Relaxed structures: Pbca PdSe2(001) on I-42d CuInS2(101)

2 cells of PdSe2(001) on 2 of CuInS2(101), with [100] along [010]; the film is strained by +5.0% and −4.8% in the plane and +0.5% along its normal. The learned potential PET-MAD placed the film on the substrate, for up to three pairs of terminations. DFT then relaxed up to 6 Å on each side of the interface, with the rest of the substrate held and the rest of the film rigid, and the same atoms of each slab alone.

The interface (20 Cu, 20 In, 24 Pd, 40 S and 48 Se atoms), relaxed in r2SCAN+rVV10:
152
Lattice="5.4971 0 0 0 12.3887 0 0 0 60.48" pbc="T T F"
S 1.353 5.666 6.875
S 4.101 11.86 6.875
S 4.359 3.288 8.076
S 1.611 9.483 8.076
In 3.139 1.217 8.159
In 0.39 7.411 8.159
In 2.766 5.019 8.74
In 0.017 11.214 8.74
S 1.266 0.827 9.657
S 4.014 7.021 9.657
Cu 5.394 2.672 10.015
Cu 2.646 8.867 10.015
S 1.237 4.461 10.659
S 3.985 10.655 10.659
Cu 2.767 0.115 11.261
Cu 0.018 6.309 11.261
S 4.109 1.922 11.771
S 1.361 8.117 11.771
In 2.748 3.852 12.519
In 0 10.046 12.519
S 4.282 5.705 13.135
S 1.534 11.899 13.135
In 0 1.364 13.751
In 2.748 7.559 13.751
S 1.374 3.289 14.509
S 4.123 9.483 14.509
Cu 0 5.071 14.982
Cu 2.748 11.266 14.982
S 3.963 0.73 15.598
S 1.215 6.925 15.598
Cu 2.748 2.584 16.214
Cu 0 8.778 16.214
S 4.123 4.367 16.687
S 1.374 10.561 16.687
In 0 0.097 17.445
In 2.748 6.291 17.445
S 1.534 1.95 18.061
S 4.282 8.144 18.061
In 0 3.803 18.677
In 2.748 9.998 18.677
S 1.374 5.728 19.436
S 4.123 11.922 19.436
Cu 2.748 1.316 19.909
Cu 0 7.51 19.909
S 3.963 3.17 20.524
S 1.215 9.364 20.524
Cu 2.748 5.023 21.14
Cu 0 11.217 21.14
S 1.374 0.611 21.613
S 4.123 6.806 21.613
In 0 2.536 22.372
In 2.748 8.73 22.372
S 1.534 4.389 22.987
S 4.282 10.584 22.987
In 2.748 0.048 23.603
In 0 6.243 23.603
S 4.123 1.972 24.362
S 1.374 8.167 24.362
Cu 2.748 3.755 24.835
Cu 0 9.95 24.835
S 3.963 5.609 25.451
S 1.215 11.803 25.451
Cu 0.029 1.292 26.046
Cu 2.745 7.461 26.069
S 4.141 9.235 26.533
S 1.376 3.075 26.551
In 5.471 4.965 27.329
In 2.758 11.137 27.27
S 4.21 0.67 27.831
S 1.495 6.849 27.902
In 2.681 2.493 28.606
In 5.428 8.675 28.595
Cu 0.275 0.089 29.256
S 4.018 4.501 29.343
S 1.412 10.585 29.293
Cu 3.053 6.566 29.452
S 1.2 1.735 30.371
S 4.226 8.045 30.585
Cu 5.428 3.5 30.673
Cu 2.605 9.513 30.84
Se 2.545 0.698 32.592
Se 0.887 10.017 32.693
Se 0.844 3.936 32.845
Se 2.397 6.886 32.914
Pd 3.035 3.034 33.437
Pd 0.358 12.34 33.414
Pd 3.041 9.264 33.547
Pd 0.245 6.177 33.716
Se 5.203 2.243 34.161
Se 3.671 11.588 34.234
Se 3.548 5.331 34.334
Se 5.235 8.538 34.303
Se 2.481 2.425 36.665
Se 0.874 5.521 36.672
Se 2.484 8.621 36.671
Se 0.877 11.72 36.665
Pd 3.052 0.101 37.409
Pd 0.306 3.196 37.413
Pd 3.052 6.295 37.409
Pd 0.306 9.391 37.413
Se 5.233 0.842 38.146
Se 3.621 3.942 38.147
Se 5.233 7.036 38.146
Se 3.621 10.136 38.147
Se 2.486 0.856 40.552
Se 0.872 3.952 40.553
Se 2.486 7.05 40.552
Se 0.872 10.147 40.553
Pd 0.305 0.11 41.291
Pd 3.054 3.205 41.291
Pd 0.305 6.304 41.291
Pd 3.054 9.4 41.291
Se 5.232 2.461 42.036
Se 3.622 5.556 42.036
Se 5.232 8.655 42.036
Se 3.622 11.751 42.036
Se 2.483 2.447 44.452
Se 0.874 5.543 44.451
Se 2.483 8.642 44.452
Se 0.874 11.738 44.451
Pd 3.052 0.101 45.195
Pd 0.306 3.196 45.199
Pd 3.052 6.295 45.195
Pd 0.306 9.391 45.199
Se 5.233 0.842 45.932
Se 3.621 3.942 45.932
Se 5.233 7.036 45.932
Se 3.621 10.136 45.932
Se 2.486 0.856 48.338
Se 0.872 3.952 48.339
Se 2.486 7.05 48.338
Se 0.872 10.147 48.339
Pd 0.305 0.11 49.076
Pd 3.054 3.205 49.076
Pd 0.305 6.304 49.076
Pd 3.054 9.4 49.076
Se 5.237 2.447 49.803
Se 3.617 5.543 49.805
Se 5.237 8.641 49.803
Se 3.617 11.737 49.805
Se 2.489 2.317 52.184
Se 0.867 5.408 52.187
Se 2.489 8.511 52.184
Se 0.867 11.603 52.187
Pd 3.075 6.156 52.848
Pd 3.075 12.351 52.848
Pd 0.279 3.056 52.851
Pd 0.279 9.25 52.851
Se 5.24 0.73 53.646
Se 3.613 3.832 53.648
Se 5.24 6.924 53.646
Se 3.613 10.026 53.648

The strained slab of Pbca PdSe2(001) alone (24 Pd and 48 Se atoms), relaxed in r2SCAN+rVV10:
72
Lattice="5.4971 0 0 0 12.3887 0 0 0 34.56" pbc="T T F"
Se 2.459 0.75 6.841
Se 0.855 3.848 6.84
Se 2.459 6.944 6.84
Se 0.855 10.042 6.84
Pd 3.012 3.067 7.631
Pd 0.302 6.164 7.632
Pd 3.012 9.261 7.631
Pd 0.302 12.359 7.632
Se 5.216 2.312 8.304
Se 3.594 5.409 8.304
Se 5.216 8.507 8.304
Se 3.594 11.603 8.304
Se 2.461 2.452 10.71
Se 0.854 5.548 10.71
Se 2.461 8.646 10.71
Se 0.854 11.742 10.71
Pd 3.03 0.128 11.448
Pd 3.03 6.322 11.448
Pd 0.285 3.223 11.452
Pd 0.285 9.418 11.452
Se 5.212 0.869 12.185
Se 3.6 3.968 12.186
Se 5.212 7.063 12.185
Se 3.6 10.162 12.186
Se 2.464 0.882 14.591
Se 0.851 3.979 14.592
Se 2.464 7.077 14.591
Se 0.851 10.173 14.592
Pd 0.283 0.136 15.329
Pd 3.032 3.232 15.33
Pd 0.283 6.331 15.329
Pd 3.032 9.427 15.33
Se 5.211 2.488 16.075
Se 3.601 5.583 16.075
Se 5.211 8.682 16.075
Se 3.601 11.777 16.075
Se 2.462 2.474 18.491
Se 0.853 5.57 18.489
Se 2.462 8.668 18.491
Se 0.853 11.764 18.489
Pd 3.03 0.128 19.233
Pd 0.285 3.223 19.238
Pd 3.03 6.322 19.233
Pd 0.285 9.418 19.238
Se 5.212 0.869 19.971
Se 3.6 3.968 19.971
Se 5.212 7.063 19.971
Se 3.6 10.162 19.971
Se 2.464 0.882 22.377
Se 0.851 3.979 22.378
Se 2.464 7.077 22.377
Se 0.851 10.173 22.378
Pd 0.283 0.136 23.115
Pd 3.032 3.232 23.115
Pd 0.283 6.331 23.115
Pd 3.032 9.427 23.115
Se 5.216 2.473 23.842
Se 3.596 5.57 23.844
Se 5.216 8.668 23.842
Se 3.596 11.764 23.844
Se 2.468 2.343 26.223
Se 0.846 5.435 26.226
Se 2.468 8.537 26.223
Se 0.846 11.629 26.226
Pd 0.258 3.082 26.89
Pd 3.054 6.183 26.887
Pd 0.258 9.277 26.89
Pd 3.054 12.377 26.887
Se 5.219 0.757 27.685
Se 3.592 3.858 27.687
Se 5.219 6.951 27.685
Se 3.592 10.053 27.687

The interface (20 Cu, 20 In, 24 Pd, 40 S and 48 Se atoms), relaxed in r2SCAN+rVV10:
152
Lattice="5.4971 0 0 0 12.3887 0 0 0 60.48" pbc="T T F"
S 1.465 2.058 6.819
S 4.213 8.253 6.819
Cu 5.491 0.662 7.456
Cu 2.743 6.857 7.456
Cu 0.31 3.42 8.107
Cu 3.058 9.614 8.107
S 1.242 5.568 8.286
S 3.99 11.762 8.286
In 2.645 1.441 8.867
In 5.393 7.635 8.867
S 4.224 3.237 9.651
S 1.476 9.432 9.651
In 2.75 5.154 10.235
In 0.001 11.348 10.235
S 1.394 0.859 10.975
S 4.143 7.053 10.975
Cu 0.013 2.629 11.457
Cu 2.761 8.823 11.457
S 1.215 4.486 12.069
S 3.963 10.68 12.069
Cu 2.748 0.145 12.685
Cu 0 6.339 12.685
S 4.123 1.927 13.158
S 1.374 8.122 13.158
In 2.748 3.852 13.917
In 0 10.046 13.917
S 4.282 5.705 14.532
S 1.534 11.899 14.532
In 0 1.364 15.148
In 2.748 7.559 15.148
S 1.374 3.289 15.907
S 4.123 9.483 15.907
Cu 0 5.071 16.38
Cu 2.748 11.266 16.38
S 3.963 0.73 16.995
S 1.215 6.925 16.995
Cu 2.748 2.584 17.611
Cu 0 8.778 17.611
S 4.123 4.367 18.084
S 1.374 10.561 18.084
In 0 0.097 18.843
In 2.748 6.291 18.843
S 1.534 1.95 19.459
S 4.282 8.144 19.459
In 0 3.803 20.074
In 2.748 9.998 20.074
S 1.374 5.728 20.833
S 4.123 11.922 20.833
Cu 2.748 1.316 21.306
Cu 0 7.51 21.306
S 3.963 3.17 21.922
S 1.215 9.364 21.922
Cu 2.748 5.023 22.538
Cu 0 11.217 22.538
S 1.374 0.611 23.01
S 4.123 6.806 23.01
In 0 2.536 23.769
In 2.748 8.73 23.769
S 1.534 4.389 24.385
S 4.282 10.584 24.385
In 2.748 0.048 25.001
In 0 6.243 25.001
S 1.35 8.174 25.745
S 4.135 1.961 25.778
Cu 2.716 3.724 26.267
Cu 0.002 9.987 26.258
S 3.978 5.587 26.825
S 1.227 11.832 26.859
Cu 2.668 7.371 27.462
Cu 5.424 1.236 27.564
S 3.965 9.259 27.818
S 1.38 2.998 27.995
In 0.028 4.974 28.689
In 2.811 11.313 28.746
In 0.378 8.732 29.205
S 1.642 6.718 29.389
S 4.324 0.685 29.504
In 2.938 2.664 29.923
S 1.167 10.619 30.409
S 4.182 4.583 30.652
Se 2.241 2.931 32.83
Se 0.741 6.072 32.809
Se 2.369 9.135 32.775
Se 0.686 12.289 32.943
Pd 2.915 5.302 33.521
Pd 0.189 8.369 33.571
Pd 2.864 11.469 33.633
Pd 0.111 2.189 33.678
Se 3.414 1.412 34.303
Se 5.092 4.567 34.317
Se 3.487 7.593 34.306
Se 5.054 10.683 34.318
Se 0.718 1.481 36.73
Se 2.33 4.576 36.732
Se 0.721 7.676 36.729
Se 2.327 10.771 36.732
Pd 2.897 2.252 37.471
Pd 0.152 5.348 37.475
Pd 2.897 8.447 37.471
Pd 0.152 11.542 37.475
Se 5.079 2.993 38.208
Se 3.467 6.093 38.209
Se 5.079 9.188 38.208
Se 3.467 12.287 38.209
Se 2.331 3.007 40.614
Se 0.717 6.104 40.615
Se 2.331 9.202 40.614
Se 0.717 12.298 40.615
Pd 0.15 2.261 41.353
Pd 2.899 5.357 41.353
Pd 0.15 8.456 41.353
Pd 2.899 11.551 41.353
Se 3.468 1.514 42.098
Se 5.078 4.613 42.099
Se 3.468 7.708 42.098
Se 5.078 10.807 42.099
Se 0.72 1.5 44.513
Se 2.329 4.599 44.514
Se 0.72 7.695 44.513
Se 2.329 10.793 44.514
Pd 2.897 2.252 45.257
Pd 0.152 5.348 45.261
Pd 2.897 8.447 45.257
Pd 0.152 11.542 45.261
Se 5.079 2.993 45.994
Se 3.467 6.093 45.995
Se 5.079 9.188 45.994
Se 3.467 12.287 45.995
Se 2.331 3.007 48.4
Se 0.717 6.104 48.401
Se 2.331 9.202 48.4
Se 0.717 12.298 48.401
Pd 0.15 2.261 49.139
Pd 2.899 5.357 49.139
Pd 0.15 8.456 49.139
Pd 2.899 11.551 49.139
Se 3.463 1.5 49.867
Se 5.083 4.598 49.866
Se 3.463 7.694 49.867
Se 5.083 10.793 49.866
Se 0.713 1.365 52.25
Se 2.335 4.468 52.246
Se 0.713 7.56 52.25
Se 2.335 10.662 52.246
Pd 2.921 2.114 52.91
Pd 0.124 5.207 52.913
Pd 2.921 8.308 52.91
Pd 0.124 11.402 52.913
Se 5.086 2.881 53.708
Se 3.459 5.983 53.71
Se 5.086 9.076 53.708
Se 3.459 12.178 53.71
